Relaxed structures: R-3m CdCN2(01-12) on P42/n Ag4SiO4(111)

4 cells of CdCN2(01-12) on 1 of Ag4SiO4(111), with [4-3-11] along [01-1]; the film is strained by −0.7% and −0.8% in the plane and +1.1% along its normal. The learned potential PET-MAD placed the film on the substrate, for up to three pairs of terminations. DFT then relaxed up to 6 Å on each side of the interface, with the rest of the substrate held and the rest of the film rigid, and the same atoms of each slab alone.

The interface (56 Ag, 28 C, 28 Cd, 56 N, 56 O and 14 Si atoms), relaxed in r2SCAN+rVV10:
238
Lattice="8.7504 0 0 -2.4989 8.386 0 0 0 57.6" pbc="T T F"
O 5.314 0.776 7.136
Ag 3.445 0.175 7.581
O 7.308 2.496 7.749
O 4.784 3.377 7.748
Ag 0.129 1.169 7.977
Si 5.727 2.068 8.02
O -0.975 7.999 8.114
Ag 2.669 2.807 8.231
Ag 5.302 5.147 8.781
Ag -0.758 4.132 8.863
Ag 2.081 6.796 9.453
O 5.639 1.649 9.637
Si -1.166 7.322 9.608
O -0.208 5.983 9.697
O 6.025 6.887 9.82
Ag 4.436 8.331 9.905
Ag 3.792 0.92 10.445
O 2.537 3.102 10.432
O 1.819 0.023 10.733
Ag 0.637 2.369 10.95
O 4.678 4.578 11.184
O 2.209 5.555 11.33
Ag 6.277 3.207 11.414
Si 3.112 4.209 11.479
O 7.615 1.556 11.718
Ag -0.215 5.244 11.789
Ag 5.456 6.188 12.317
Ag 2.694 7.342 12.341
Ag -0.364 8.21 12.845
O 3.043 3.582 12.992
Si 7.497 0.935 13.22
Ag 4.317 1.89 13.304
O 5.909 7.968 13.354
O 5.94 0.553 13.551
Ag 1.298 2.724 13.831
O 0.056 4.939 13.913
O 8.063 2.055 14.271
Ag 6.821 4.269 14.352
O 2.179 6.441 14.632
O -0.289 7.412 14.83
Ag 3.803 5.104 14.879
Si 0.623 6.059 14.963
O 5.076 3.412 15.191
Ag 5.984 7.17 15.339
Ag 2.655 0.852 15.804
Ag 2.965 8.004 15.865
Ag -0.364 1.687 16.331
O 0.544 5.444 16.478
Si 4.998 2.797 16.706
O 5.909 1.445 16.839
Ag 1.818 3.753 16.79
O 3.441 2.416 17.037
Ag -1.201 4.587 17.317
O 6.308 6.802 17.399
O 5.564 3.917 17.756
Ag 4.323 6.132 17.838
O -0.32 8.304 18.118
O 8.461 0.889 18.316
Ag 1.304 6.966 18.365
Si -1.876 7.922 18.449
O 2.578 5.275 18.677
Ag 5.984 0.647 18.824
Ag 0.156 2.715 19.29
Ag 2.965 1.481 19.351
Ag 5.888 3.549 19.817
O -1.955 7.307 19.964
Si 2.499 4.66 20.192
O 3.41 3.308 20.325
Ag -0.681 5.616 20.276
O 0.942 4.279 20.523
Ag 5.05 6.45 20.803
O 6.308 0.279 20.884
O 3.065 5.78 21.242
Ag 1.824 7.995 21.324
O -0.32 1.78 21.604
O 5.963 2.751 21.802
Ag 1.304 0.443 21.851
Si 6.874 1.399 21.935
O 0.079 7.138 22.163
Ag 3.485 2.51 22.31
Ag 0.466 3.344 22.837
Ag 6.408 4.578 22.776
Ag 3.389 5.412 23.302
O 6.795 0.784 23.45
Si 0 6.523 23.678
O 0.912 5.17 23.811
Ag 5.57 7.478 23.762
O -1.557 6.141 24.009
Ag 2.551 8.313 24.289
O 3.809 2.142 24.37
O 0.566 7.643 24.728
Ag 1.824 1.472 24.81
O 5.932 3.643 25.09
Ag 7.555 2.306 25.337
O 3.464 4.614 25.287
Si 4.375 3.262 25.421
O 0.079 0.615 25.649
Ag 0.986 4.373 25.796
Ag 6.715 5.247 26.272
Ag 3.903 6.386 26.342
Ag 0.838 7.305 26.839
O 4.247 2.637 26.916
Ag 5.498 0.87 27.171
Si 6.251 8.371 27.163
O -1.568 7.04 27.29
O 4.699 7.982 27.473
Ag 2.517 1.767 27.736
O 1.49 4.164 27.922
Ag -0.505 3.381 28.075
O 0.557 1.081 28.239
Ag 5.04 4.303 28.515
O 6.421 2.497 28.644
O 3.439 5.75 28.87
O 0.838 6.539 28.902
Si 1.89 5.287 29.05
Ag -1.497 5.921 29.223
Ag 1.394 8.338 29.819
Ag 4.249 7.465 29.937
Si 6.251 2.166 30.24
Ag 1.008 1.082 30.313
Ag 3.153 3.092 30.446
O 4.705 1.72 30.544
O 1.701 4.656 30.572
O 7.269 1.006 30.789
Ag -0.317 4.084 30.88
O 6.407 3.59 31.023
N 1.44 1.238 32.391
N 1.743 7.655 32.428
N 4.556 5.478 32.562
C 2.134 2.151 32.884
Cd 2.35 5.447 32.906
C 4.897 0.142 32.99
Cd 5.27 3.328 33.047
C 5.275 6.37 32.978
Cd 7.871 1.072 33.066
Cd -0.455 7.487 33.1
N 2.8 3.037 33.385
N 6.011 7.271 33.405
N 5.568 1.022 33.532
N 7.598 3.271 33.494
C -0.508 4.284 33.456
N 0.154 5.343 33.462
N 2.537 5.569 35.326
N 5.253 3.51 35.414
N -0.294 7.7 35.397
N 8.173 1.279 35.499
Cd 2.998 3.344 35.835
C 3.196 6.463 35.848
C 2.873 0.218 35.887
Cd 5.848 1.251 35.857
C 0.077 2.225 35.916
C 5.973 4.387 35.876
Cd 0.269 5.459 35.889
Cd 6.156 7.476 35.868
N 0.73 3.181 36.336
N 6.7 5.266 36.334
N 3.544 1.121 36.373
N 3.853 7.365 36.358
N 6.069 1.494 38.203
N 3.256 3.591 38.203
N 0.444 5.687 38.203
N 6.382 7.784 38.203
C 0.767 0.321 38.706
Cd 3.738 1.369 38.705
C 6.706 2.417 38.706
Cd 0.926 3.466 38.705
C 3.893 4.514 38.706
Cd 6.864 5.562 38.705
C 1.081 6.61 38.706
Cd 4.051 7.659 38.705
N 1.406 1.242 39.208
N 7.345 3.338 39.208
N 4.532 5.435 39.208
N 1.72 7.531 39.208
N 3.961 1.601 41.057
N 1.148 3.698 41.057
N -1.664 5.794 41.057
N 4.274 7.891 41.057
C 7.41 0.428 41.559
Cd 1.63 1.476 41.559
C 4.598 2.524 41.559
Cd 7.568 3.573 41.559
C 1.785 4.621 41.559
Cd 4.756 5.669 41.559
C -1.027 6.717 41.559
Cd 1.944 7.766 41.559
N 8.049 1.349 42.062
N 5.237 3.445 42.062
N 2.424 5.542 42.062
N -0.388 7.638 42.062
N 1.853 1.708 43.91
N -0.959 3.805 43.91
N 4.979 5.901 43.91
N 2.166 7.998 43.91
C 5.302 0.535 44.413
Cd 8.273 1.583 44.412
C 2.49 2.631 44.413
Cd 5.46 3.68 44.412
C -0.322 4.728 44.413
Cd 2.648 5.776 44.412
C 5.616 6.824 44.413
Cd -0.164 7.873 44.412
N 5.941 1.456 44.915
N 3.129 3.552 44.915
N 0.316 5.649 44.915
N 6.255 7.745 44.915
N -0.3 1.846 46.767
N 5.638 3.942 46.767
N 2.826 6.039 46.767
N 0.013 8.135 46.767
C 3.193 0.668 47.207
C 0.381 2.765 47.207
C 6.319 4.861 47.207
C 3.507 6.958 47.207
Cd 6.169 1.722 47.276
Cd 3.356 3.819 47.276
Cd 0.544 5.915 47.276
Cd -2.268 8.012 47.276
N 3.874 1.583 47.65
N 1.062 3.679 47.65
N 7 5.776 47.65
N 4.187 7.872 47.65
N 6.286 1.88 49.713
N 3.474 3.976 49.713
N 0.662 6.072 49.713
N -2.151 8.169 49.713
Cd 3.982 1.722 49.998
Cd 1.169 3.818 49.998
Cd -1.643 5.915 49.998
Cd 4.295 8.011 49.998
C 1.055 0.731 50.086
C 6.993 2.827 50.086
C 4.181 4.924 50.086
C 1.369 7.02 50.086
N 1.751 1.662 50.439
N -1.061 3.759 50.439
N 4.877 5.855 50.439
N 2.064 7.952 50.439

The strained slab of R-3m CdCN2(01-12) alone (28 C, 28 Cd and 56 N atoms), relaxed in r2SCAN+rVV10:
112
Lattice="8.7504 0 0 -2.4989 8.386 0 0 0 32" pbc="T T F"
N 1.493 1.274 7.096
N 7.431 3.371 7.096
N 4.619 5.467 7.096
N 1.806 7.564 7.096
C 4.997 0.105 7.473
C 2.184 2.202 7.473
C -0.628 4.298 7.473
C 5.31 6.395 7.473
Cd 8.011 1.214 7.562
Cd 5.198 3.31 7.562
Cd 2.386 5.407 7.562
Cd -0.426 7.503 7.562
N 5.701 1.049 7.866
N 2.888 3.146 7.866
N 0.076 5.242 7.866
N 6.014 7.339 7.866
N 8.124 1.364 9.888
N 5.312 3.461 9.888
N 2.499 5.557 9.888
N -0.313 7.654 9.888
C 2.866 0.18 10.344
Cd 5.83 1.223 10.29
C 0.053 2.276 10.344
Cd 3.018 3.32 10.29
C 5.991 4.373 10.344
Cd 0.206 5.416 10.29
C 3.179 6.469 10.344
Cd 6.144 7.513 10.29
N 3.547 1.095 10.795
N 0.734 3.191 10.795
N 6.672 5.288 10.795
N 3.86 7.384 10.795
N 6.057 1.485 12.645
N 3.245 3.582 12.645
N 0.432 5.678 12.645
N 6.37 7.775 12.645
C 0.756 0.312 13.148
Cd 3.726 1.361 13.147
C 6.694 2.409 13.148
Cd 0.914 3.457 13.147
C 3.882 4.505 13.148
Cd 6.852 5.554 13.147
C 1.069 6.601 13.148
Cd 4.04 7.65 13.147
N 1.395 1.233 13.65
N 7.333 3.33 13.65
N 4.521 5.426 13.65
N 1.708 7.523 13.65
N 3.949 1.592 15.499
N 1.137 3.689 15.499
N -1.676 5.785 15.499
N 4.263 7.882 15.499
C 7.398 0.419 16.002
Cd 1.619 1.468 16.001
C 4.586 2.515 16.002
Cd 7.557 3.564 16.001
C 1.774 4.612 16.002
Cd 4.744 5.661 16.001
C -1.039 6.709 16.002
Cd 1.932 7.757 16.001
N 8.037 1.34 16.504
N 5.225 3.437 16.504
N 2.413 5.533 16.504
N -0.4 7.63 16.504
N 1.841 1.699 18.352
N -0.971 3.796 18.352
N 4.967 5.892 18.352
N 2.155 7.989 18.352
C 5.291 0.526 18.855
Cd 8.261 1.575 18.855
C 2.478 2.623 18.855
Cd 5.449 3.671 18.855
C -0.334 4.719 18.855
Cd 2.636 5.768 18.855
C 5.604 6.816 18.855
Cd -0.176 7.864 18.855
N 5.929 1.447 19.358
N 3.117 3.544 19.358
N 0.305 5.64 19.358
N 6.243 7.737 19.358
N -0.312 1.837 21.21
N 5.626 3.933 21.21
N 2.814 6.03 21.21
N 0.002 8.126 21.21
C 3.182 0.659 21.65
C 0.369 2.756 21.65
C 6.308 4.853 21.65
C 3.495 6.949 21.65
Cd 6.157 1.714 21.718
Cd 3.345 3.81 21.718
Cd 0.533 5.907 21.718
Cd -2.28 8.003 21.718
N 3.862 1.574 22.092
N 1.05 3.671 22.092
N 6.988 5.767 22.092
N 4.176 7.864 22.092
N 6.275 1.871 24.155
N 3.462 3.967 24.155
N 0.65 6.064 24.155
N -2.162 8.16 24.155
Cd 3.97 1.713 24.441
Cd 1.158 3.809 24.441
Cd -1.655 5.906 24.441
Cd 4.283 8.002 24.441
C 1.043 0.722 24.529
C 6.982 2.818 24.529
C 4.169 4.915 24.529
C 1.357 7.011 24.529
N 1.739 1.653 24.881
N -1.073 3.75 24.881
N 4.865 5.846 24.881
N 2.053 7.943 24.881
